Relaxed point defects in ZnNiC4N4 (P42/mcm)

Each is one defect in a periodic cell, named by the atoms that it adds and removes. Nearby atoms may have rearranged, and its site needn't be the most stable one. Unless it was free, the lattice is the bulk crystal's, which may come from another functional.

N in place of one C atom (C31N33Ni8Zn8, charge +1), loosely relaxed in r2SCAN:
80
Lattice="10.4625 0 0 0 10.4625 0 0 0 12.9818" pbc="T T T"
Ni 2.608 2.607 0.025
C 8.775 8.775 1.223
N 1.711 1.711 1.322
C 6.931 1.697 1.278
C 8.786 3.512 1.278
C 3.576 3.579 1.252
C 1.695 6.932 1.278
C 6.953 6.952 1.259
C 3.51 8.787 1.278
N 4.179 4.181 2.039
N 9.37 9.37 2.026
N 6.336 1.104 2.082
N 1.158 1.155 2.112
N 9.394 4.092 2.082
N 1.102 6.338 2.082
N 6.368 6.369 2.077
N 4.091 9.395 2.082
Zn 5.235 -0.001 3.246
Zn 0 5.235 3.246
Zn 5.28 5.28 3.247
Zn 10.183 10.182 3.509
N 4.107 1.112 4.374
N 9.315 1.115 4.429
N 1.113 4.107 4.374
N 6.339 4.14 4.396
N 4.14 6.339 4.398
N 9.358 6.344 4.392
N 1.114 9.313 4.43
N 6.345 9.358 4.391
C 3.526 1.7 5.193
C 8.738 1.73 5.23
C 1.701 3.526 5.193
C 6.918 3.558 5.219
C 3.557 6.918 5.22
C 8.763 6.929 5.202
C 1.73 8.737 5.232
C 6.93 8.763 5.202
Ni 2.631 2.631 6.481
Ni 7.835 2.648 6.506
Ni 2.647 7.834 6.508
Ni 7.842 7.841 6.486
C 3.532 1.702 7.768
C 8.756 1.728 7.784
C 1.702 3.532 7.767
C 6.905 3.531 7.801
C 3.532 6.906 7.802
C 8.758 6.928 7.774
C 1.728 8.755 7.786
C 6.927 8.759 7.773
N 4.122 1.111 8.577
N 9.361 1.129 8.574
N 1.111 4.123 8.576
N 6.305 4.096 8.619
N 4.097 6.305 8.619
N 9.352 6.336 8.579
N 1.129 9.361 8.575
N 6.336 9.353 8.578
Zn 0.002 0.002 9.696
Zn 5.231 0.001 9.724
Zn 0.001 5.231 9.724
Zn 5.217 5.216 9.758
N 1.127 1.128 10.856
N 6.325 1.115 10.889
N 4.097 4.097 10.927
N 9.37 4.116 10.888
N 1.114 6.326 10.889
N 6.311 6.308 10.917
N 4.116 9.37 10.889
N 9.375 9.375 10.869
C 1.715 1.718 11.663
C 6.924 1.706 11.691
C 3.505 3.507 11.731
C 8.771 3.525 11.689
C 1.705 6.925 11.691
C 6.924 6.922 11.688
C 3.524 8.771 11.69
C 8.769 8.768 11.652
Ni 7.857 7.859 12.942
Ni 7.856 2.607 12.976
Ni 2.616 7.847 12.976

Zn in place of one N atom (C32N31Ni8Zn9, charge +1), loosely relaxed in r2SCAN:
80
Lattice="10.4625 0 0 0 10.4625 0 0 0 12.9818" pbc="T T T"
Ni 7.897 7.69 0.012
Ni 2.315 2.32 0.487
C 1.857 6.873 1.147
C 9.152 8.55 1.071
C 6.93 1.796 1.194
C 8.798 3.591 1.203
C 3.64 8.773 1.162
C 7.015 6.835 1.379
C 3.415 3.24 1.641
N 10.02 9.096 1.631
C 1.43 1.416 1.739
N 1.258 6.282 1.949
N 6.36 1.177 1.995
N 9.494 4.036 2.039
N 4.199 9.386 1.979
N 6.375 6.242 2.15
N 4.098 3.938 2.276
Zn 1.11 10.047 2.369
Zn 0.2 2.392 2.946
Zn 0.074 5.387 3.144
Zn 5.283 0.049 3.151
Zn 5.207 5.181 3.298
N 1.565 9.28 4.09
N 1.151 4.006 4.156
N 4.142 1.124 4.308
N 9.428 6.369 4.332
N 6.4 9.424 4.294
N 9.454 2.007 4.411
N 4.1 6.315 4.443
N 6.262 4.196 4.604
C 1.771 3.561 5.048
C 3.58 1.747 5.114
C 8.813 6.966 5.119
C 1.939 8.787 5.081
C 6.983 8.821 5.098
C 3.553 6.902 5.286
C 8.805 2.221 5.359
C 6.815 3.672 5.482
Ni 2.672 2.713 6.37
Ni 7.87 7.882 6.385
Ni 2.615 7.859 6.527
Ni 7.757 2.776 6.754
C 3.565 1.784 7.673
C 1.734 3.623 7.652
C 8.77 6.968 7.681
C 6.955 8.819 7.661
C 1.711 8.873 7.77
C 3.399 6.897 7.902
C 8.729 1.816 7.977
C 6.703 3.525 8.074
N 4.15 1.18 8.475
N 1.12 4.194 8.456
N 9.363 6.375 8.485
N 6.365 9.427 8.456
N 1.125 9.473 8.577
N 9.348 1.176 8.725
N 3.863 6.254 8.757
N 6.02 4.031 8.87
Zn 5.284 0.077 9.627
Zn 0.025 5.295 9.636
Zn 10.402 10.409 9.813
Zn 4.824 5.09 10.044
N 6.362 1.184 10.816
N 9.374 4.217 10.811
N 1.149 6.383 10.79
N 9.231 9.161 10.761
N 4.16 9.446 10.78
N 5.993 6.22 11.183
N 0.837 0.906 11.275
N 3.738 3.96 11.27
C 6.931 1.806 11.615
C 8.755 3.647 11.61
C 1.775 6.963 11.578
C 8.684 8.559 11.593
C 3.582 8.828 11.577
C 6.729 6.818 11.861
C 3.188 3.323 12.08
C 1.349 1.452 12.168
Ni 7.829 2.75 12.905
Ni 2.726 7.851 12.861

Zn in place of one N atom (C32N31Ni8Zn9, charge -1), loosely relaxed in r2SCAN:
80
Lattice="10.4625 0 0 0 10.4625 0 0 0 12.9818" pbc="T T T"
Ni 7.838 7.809 0.048
Ni 2.602 7.919 0.045
Ni 7.994 2.573 0.064
Ni 2.582 3.063 0.108
C 8.833 3.565 1.346
C 6.963 6.848 1.307
C 1.692 6.999 1.335
C 3.527 8.835 1.326
C 7.09 1.639 1.353
C 3.793 3.455 1.388
C 8.706 8.675 1.403
Zn 0.625 1.587 1.463
N 9.366 4.217 2.15
N 6.451 6.219 2.138
N 1.123 6.395 2.148
N 4.123 9.446 2.115
N 6.462 1.073 2.151
N 4.481 3.811 2.266
N 9.215 9.233 2.289
Zn 10.374 0.179 3.174
Zn 5.24 0.07 3.28
Zn 5.426 5.09 3.32
Zn 0.014 5.307 3.312
N 4.223 6.272 4.281
N 1.08 9.428 4.261
N 4.158 1.175 4.465
N 1.107 4.172 4.463
N 9.378 6.379 4.495
N 6.264 9.371 4.466
N 6.528 4.191 4.626
N 9.25 0.927 4.66
C 3.595 6.922 5.012
C 1.702 8.772 4.993
C 3.554 1.755 5.271
C 1.701 3.574 5.264
C 8.749 6.968 5.274
C 6.876 8.782 5.259
C 7.043 3.545 5.442
C 8.718 1.585 5.46
Ni 2.621 7.817 6.254
Ni 7.806 7.88 6.542
Ni 2.623 2.666 6.554
Ni 7.854 2.568 6.735
C 1.586 8.607 7.512
C 3.563 6.949 7.558
C 3.549 1.754 7.841
C 1.706 3.585 7.842
C 8.715 6.943 7.817
C 6.899 8.802 7.828
C 8.734 1.609 7.998
C 6.919 3.514 7.985
N 0.886 9.086 8.305
N 4.185 6.415 8.382
N 4.153 1.169 8.643
N 1.114 4.194 8.636
N 9.315 6.334 8.603
N 6.322 9.42 8.626
N 9.34 0.961 8.747
N 6.276 4.131 8.733
Zn 5.149 5.375 9.729
Zn 0.043 10.173 9.668
Zn 5.242 0.068 9.818
Zn 10.459 5.297 9.792
N 1.443 0.545 10.674
N 6.326 6.47 10.832
N 9.341 4.202 10.935
N 3.904 4.573 10.943
N 1.046 6.475 10.923
N 9.37 9.177 10.882
N 6.404 1.114 10.978
N 4.205 9.364 10.966
C 1.313 1.239 11.642
C 1.653 7.041 11.736
C 6.916 6.973 11.697
C 7.052 1.662 11.773
C 8.825 3.557 11.752
C 3.309 4.095 11.832
C 8.776 8.687 11.752
C 3.569 8.796 11.755
C 1.157 2.109 12.642

Ni in place of one N atom (C32N31Ni9Zn8, charge +1), loosely relaxed in r2SCAN:
80
Lattice="10.4625 0 0 0 10.4625 0 0 0 12.9818" pbc="T T T"
Ni 7.946 7.961 0.069
Ni 2.642 2.639 0.196
C 6.775 1.666 1.217
C 8.643 3.459 1.206
C 1.664 6.78 1.218
C 3.455 8.643 1.206
C 8.96 8.961 1.233
C 3.64 3.642 1.378
C 7.072 7.075 1.408
C 1.961 1.963 1.656
N 9.618 9.623 1.933
N 6.159 1.11 2.033
N 9.252 4.033 2.014
N 1.106 6.163 2.033
N 4.031 9.251 2.014
N 4.26 4.265 2.14
N 6.484 6.487 2.22
Zn 10.397 5.093 3.147
Zn 5.093 10.398 3.148
Zn 0.083 0.093 3.323
Ni 1.955 1.954 3.309
Zn 5.364 5.368 3.327
N 3.718 1.101 4.114
N 1.104 3.718 4.111
N 9.443 1.213 4.45
N 9.442 6.201 4.413
N 6.201 9.442 4.415
N 1.206 9.452 4.448
N 6.383 4.189 4.488
N 4.183 6.389 4.485
C 3.392 1.669 5.101
C 1.67 3.392 5.099
C 8.797 6.868 5.118
C 6.868 8.796 5.119
C 8.836 1.778 5.269
C 6.967 3.586 5.292
C 3.58 6.974 5.289
C 1.773 8.843 5.265
Ni 7.83 7.829 6.349
Ni 2.597 2.598 6.457
Ni 7.89 2.663 6.565
Ni 2.665 7.907 6.563
C 3.507 1.662 7.735
C 1.666 3.507 7.737
C 8.716 6.903 7.655
C 6.903 8.712 7.656
C 8.839 1.773 7.851
C 6.97 3.57 7.866
C 3.566 6.976 7.861
C 1.77 8.845 7.851
N 4.092 1.033 8.517
N 1.039 4.092 8.52
N 9.283 6.297 8.468
N 6.296 9.278 8.47
N 9.459 1.202 8.651
N 6.38 4.171 8.668
N 4.162 6.385 8.666
N 1.198 9.464 8.651
Zn 10.329 5.169 9.662
Zn 5.17 10.328 9.662
Zn 0.065 0.07 9.814
Zn 5.287 5.292 9.839
N 6.255 0.982 10.827
N 9.243 4.052 10.816
N 0.98 6.259 10.827
N 4.048 9.243 10.816
N 9.374 9.372 10.852
N 4.146 4.155 10.967
N 6.381 6.386 11.033
N 1.082 1.081 11.141
C 6.826 1.602 11.627
C 8.653 3.453 11.619
C 1.598 6.83 11.628
C 3.449 8.655 11.62
C 8.805 8.803 11.69
C 3.544 3.549 11.756
C 6.989 6.993 11.818
C 1.656 1.653 11.975
Ni 7.728 2.542 12.906
Ni 2.554 7.714 12.906

Ni in place of one N atom (C32N31Ni9Zn8, charge -1), loosely relaxed in r2SCAN:
80
Lattice="10.4625 0 0 0 10.4625 0 0 0 12.9818" pbc="T T T"
Ni 7.902 7.887 0.136
Ni 2.551 2.577 0.211
C 6.94 1.712 1.164
C 8.598 3.714 1.182
C 1.715 6.904 1.181
C 3.541 8.748 1.179
C 8.935 8.858 1.326
C 1.401 2.276 1.516
C 3.628 3.37 1.465
C 6.996 7.003 1.461
N 6.397 1.054 1.954
N 9.123 4.359 1.994
N 1.115 6.327 1.992
N 4.15 9.333 1.979
N 9.606 9.499 2.032
N 4.269 4.009 2.205
N 6.389 6.386 2.238
Ni 0.895 2.471 3.079
Zn 10.422 5.286 3.148
Zn 5.303 10.408 3.12
Zn 0.224 0.214 3.247
Zn 5.304 5.174 3.331
N 0.983 4.017 4.234
N 6.393 9.274 4.269
N 4.31 1.057 4.351
N 9.411 6.397 4.386
N 1.183 9.358 4.418
N 6.443 4.142 4.533
N 4.166 6.28 4.482
N 9.249 0.922 4.566
C 1.514 3.095 4.837
C 3.645 1.647 5.102
C 6.961 8.736 5.126
C 8.811 6.977 5.195
C 1.762 8.765 5.237
C 6.994 3.52 5.347
C 3.573 6.891 5.275
C 8.698 1.568 5.367
Ni 2.505 2.473 6.284
Ni 2.658 7.832 6.549
Ni 7.863 7.881 6.461
Ni 7.836 2.561 6.652
C 1.516 3.459 7.457
C 3.427 1.686 7.672
C 6.903 8.814 7.705
C 8.777 6.983 7.762
C 1.744 8.77 7.826
C 8.792 1.665 7.926
C 6.968 3.547 7.933
C 3.568 6.916 7.858
N 0.982 4.098 8.274
N 4.048 1.157 8.505
N 6.284 9.42 8.481
N 9.377 6.382 8.557
N 1.157 9.361 8.637
N 9.415 1.084 8.717
N 6.373 4.155 8.729
N 4.15 6.331 8.679
Zn 5.17 0.07 9.644
Zn 0.063 5.176 9.593
Zn 5.217 5.221 9.909
Zn 0.072 10.43 9.858
N 6.341 1.125 10.791
N 9.396 4.133 10.79
N 1.193 6.259 10.761
N 4.125 9.37 10.804
N 9.363 9.262 10.908
N 4.099 4.102 11.036
N 6.318 6.348 11.088
N 1.115 0.912 11.17
C 6.942 1.724 11.586
C 8.762 3.582 11.593
C 1.748 6.871 11.579
C 3.539 8.757 11.599
C 3.49 3.493 11.827
C 8.792 8.724 11.765
C 6.935 6.945 11.876
C 1.685 1.488 12.01
Ni 7.811 2.688 12.871
Ni 2.635 7.814 12.875

Ni in place of one N atom (C32N31Ni9Zn8, charge -3), loosely relaxed in r2SCAN:
80
Lattice="10.4625 0 0 0 10.4625 0 0 0 12.9818" pbc="T T T"
Ni 2.489 2.63 0.21
Ni 7.87 7.857 0.158
C 7.022 1.639 1.041
C 8.532 3.744 1.079
C 1.681 6.938 1.229
C 3.552 8.801 1.267
C 3.718 3.251 1.438
C 8.869 8.822 1.372
C 1.268 2.45 1.451
C 6.948 6.974 1.475
N 6.49 0.974 1.836
N 9.035 4.384 1.916
N 1.051 6.325 1.99
N 4.135 9.428 2.055
N 9.532 9.446 2.099
N 4.398 3.878 2.164
N 6.357 6.355 2.263
Zn 5.305 0.13 3.145
Ni 0.872 2.441 3.066
Zn 10.389 5.169 3.112
Zn 0.155 0.243 3.271
Zn 5.312 5.065 3.346
N 0.993 4.013 4.221
N 9.361 6.352 4.332
N 6.347 9.319 4.264
N 4.535 1.376 4.357
N 1.132 9.297 4.382
N 4.163 6.199 4.478
N 6.523 4.155 4.601
N 9.172 0.784 4.693
C 1.456 3.108 4.906
C 3.876 1.996 5.11
C 8.776 6.951 5.138
C 6.925 8.752 5.097
C 3.564 6.837 5.245
C 1.715 8.699 5.195
C 7.049 3.517 5.419
C 8.667 1.481 5.482
Ni 2.534 2.536 6.286
Ni 7.861 7.887 6.414
Ni 2.639 7.793 6.505
Ni 7.869 2.552 6.745
C 1.814 3.717 7.481
C 3.181 1.392 7.598
C 8.78 6.992 7.717
C 6.914 8.814 7.676
C 3.582 6.928 7.819
C 1.688 8.691 7.789
C 8.837 1.662 8.026
C 6.971 3.54 8.005
N 1.228 4.349 8.287
N 3.83 0.867 8.431
N 9.387 6.413 8.523
N 6.311 9.414 8.468
N 4.201 6.389 8.644
N 1.082 9.242 8.615
N 9.482 1.089 8.808
N 6.35 4.155 8.774
Zn 5.097 0.052 9.589
Zn 0.144 5.244 9.568
Zn 5.151 5.222 9.915
Zn 0.144 10.38 9.912
N 6.257 1.173 10.685
N 9.461 4.162 10.721
N 1.153 6.389 10.817
N 9.356 9.247 10.95
N 4.234 9.291 10.865
N 3.946 4.241 11.033
N 6.3 6.33 11.09
N 1.286 0.688 11.235
C 6.859 1.797 11.463
C 8.836 3.567 11.504
C 1.747 6.95 11.645
C 3.618 8.732 11.676
C 3.29 3.667 11.822
C 8.771 8.708 11.799
C 6.908 6.923 11.887
C 1.848 1.315 12.058
Ni 7.815 2.688 12.75
Ni 2.652 7.854 12.958

Ni in place of one N atom (C32N31Ni9Zn8, charge -2, atomic moments summing to 0.7 μB), loosely relaxed in r2SCAN:
80
Lattice="10.4625 0 0 0 10.4625 0 0 0 12.9818" pbc="T T T"
Ni 2.531 2.596 0.216
Ni 7.871 7.856 0.154
C 6.967 1.708 1.065
C 8.599 3.724 1.092
C 1.711 6.93 1.226
C 3.558 8.784 1.238
C 8.88 8.818 1.368
C 1.338 2.342 1.471
C 3.684 3.29 1.462
C 6.965 6.971 1.483
N 6.443 1.038 1.857
N 9.103 4.376 1.913
N 1.098 6.329 2.009
N 4.155 9.401 2.023
N 9.548 9.448 2.085
N 4.339 3.923 2.198
N 6.377 6.346 2.268
Zn 5.303 0.077 3.126
Ni 0.852 2.422 3.053
Zn 10.393 5.242 3.126
Zn 0.191 0.203 3.268
Zn 5.312 5.093 3.361
N 0.869 3.952 4.216
N 6.371 9.326 4.246
N 4.445 1.278 4.329
N 9.359 6.392 4.329
N 1.162 9.308 4.394
N 4.168 6.219 4.492
N 6.503 4.127 4.583
N 9.21 0.807 4.658
C 1.412 3.092 4.889
C 3.797 1.899 5.083
C 8.775 6.98 5.144
C 6.936 8.766 5.092
C 1.744 8.718 5.213
C 3.573 6.853 5.265
C 7.036 3.497 5.404
C 8.693 1.49 5.452
Ni 2.52 2.53 6.281
Ni 7.843 7.894 6.415
Ni 2.655 7.806 6.528
Ni 7.884 2.547 6.717
C 1.739 3.689 7.486
C 3.243 1.469 7.634
C 8.773 7.013 7.718
C 6.905 8.821 7.677
C 3.584 6.924 7.839
C 1.712 8.719 7.803
C 8.827 1.652 8.008
C 6.976 3.535 7.976
N 1.16 4.307 8.3
N 3.899 0.962 8.465
N 9.376 6.439 8.53
N 6.3 9.413 8.474
N 1.115 9.278 8.629
N 4.186 6.368 8.665
N 9.463 1.078 8.796
N 6.36 4.148 8.751
Zn 5.123 0.053 9.607
Zn 0.113 5.271 9.569
Zn 5.173 5.213 9.906
Zn 0.124 10.381 9.905
N 6.301 1.154 10.711
N 9.418 4.188 10.725
N 1.154 6.373 10.808
N 9.356 9.238 10.943
N 4.208 9.315 10.851
N 4.024 4.156 11.028
N 6.299 6.33 11.09
N 1.21 0.763 11.231
C 6.925 1.751 11.491
C 8.77 3.62 11.506
C 1.743 6.941 11.634
C 3.599 8.741 11.657
C 3.398 3.558 11.818
C 8.772 8.703 11.794
C 6.907 6.921 11.887
C 1.779 1.379 12.051
Ni 7.813 2.709 12.774
Ni 2.65 7.849 12.935

C in place of one N atom (C33N31Ni8Zn8, charge -1), loosely relaxed in r2SCAN:
80
Lattice="10.4625 0 0 0 10.4625 0 0 0 12.9818" pbc="T T T"
Ni 7.854 2.608 0.004
Ni 7.844 7.845 0.033
Ni 2.607 7.856 0.004
C 1.753 1.755 1.179
C 6.94 1.691 1.289
C 3.539 3.542 1.253
C 8.749 3.537 1.293
C 1.69 6.94 1.289
C 6.912 6.912 1.292
C 3.537 8.75 1.294
C 8.728 8.728 1.362
C 1.121 1.12 2.021
N 6.342 1.103 2.093
N 4.109 4.111 2.098
N 9.318 4.149 2.1
N 1.102 6.342 2.094
N 6.322 6.323 2.101
N 4.149 9.318 2.102
N 9.287 9.287 2.213
Zn 5.222 0.004 3.235
Zn 0.067 0.066 3.166
Zn 0.004 5.221 3.235
Zn 5.203 5.203 3.24
N 9.291 0.975 4.437
N 4.143 1.095 4.43
N 1.096 4.141 4.429
N 6.339 4.116 4.411
N 4.118 6.337 4.411
N 9.349 6.316 4.408
N 0.974 9.29 4.437
N 6.317 9.349 4.406
C 8.718 1.612 5.222
C 3.536 1.693 5.219
C 1.694 3.535 5.218
C 6.938 3.511 5.202
C 3.512 6.936 5.202
C 8.756 6.919 5.205
C 1.611 8.718 5.222
C 6.92 8.756 5.203
Ni 2.612 2.612 6.5
Ni 7.854 2.595 6.492
Ni 7.846 7.848 6.489
Ni 2.596 7.852 6.494
C 3.533 1.696 7.783
C 8.757 1.676 7.784
C 1.696 3.533 7.784
C 6.974 3.565 7.756
C 8.771 6.934 7.773
C 3.566 6.973 7.759
C 1.675 8.757 7.785
C 6.935 8.771 7.774
N 6.399 4.194 8.546
N 4.196 6.398 8.549
N 4.132 1.099 8.58
N 9.345 1.083 8.594
N 1.098 4.132 8.58
N 9.363 6.34 8.578
N 1.083 9.346 8.594
N 6.34 9.363 8.579
Zn 5.289 5.288 9.706
Zn 0.006 0.006 9.781
Zn 5.23 0.002 9.75
Zn 0.001 5.23 9.751
N 4.18 4.179 10.809
N 1.124 1.125 10.871
N 6.36 1.09 10.892
N 9.347 4.128 10.894
N 1.091 6.358 10.893
N 6.393 6.39 10.851
N 4.13 9.347 10.894
N 9.358 9.358 10.933
C 3.586 3.588 11.62
C 1.73 1.733 11.662
C 6.95 1.682 11.7
C 8.767 3.527 11.703
C 1.682 6.95 11.7
C 6.96 6.958 11.692
C 3.528 8.767 11.702
C 8.773 8.772 11.749
Ni 2.67 2.672 12.9
